Relaxed structures from a DFT study of a free-standing 0.37 nm thick (10-10) film of NbSi2 (P6222); 5 atomic layers, both faces Si-terminated and cut 0.66 Å above the next Si layer

They can include metastable forms, forms that only their symmetry keeps from distorting, and reference structures, such as a clean host or a free molecule. Many lattices were held, and may come from another functional.

A film (2 Nb and 6 Si atoms), relaxed in PBEsol:
8
Lattice="4.8062 0 0 0 6.5891 0 0 0 17.8" pbc="T T F"
Si 1.247 3.067 7.651
Si 3.56 5.719 7.651
Si 0 1.098 8.542
Nb 3.605 3.391 8.9
Nb 1.202 5.395 8.9
Si 2.403 1.098 9.258
Si 1.156 3.067 10.149
Si 3.65 5.719 10.149

A film (2 Nb and 6 Si atoms), relaxed in r2SCAN:
8
Lattice="4.8062 0 0 0 6.5891 0 0 0 17.8" pbc="T T F"
Si 1.246 3.031 7.647
Si 3.56 5.755 7.647
Si 0 1.098 8.542
Nb 3.605 3.408 8.9
Nb 1.202 5.378 8.9
Si 2.403 1.098 9.258
Si 1.157 3.031 10.153
Si 3.649 5.755 10.153
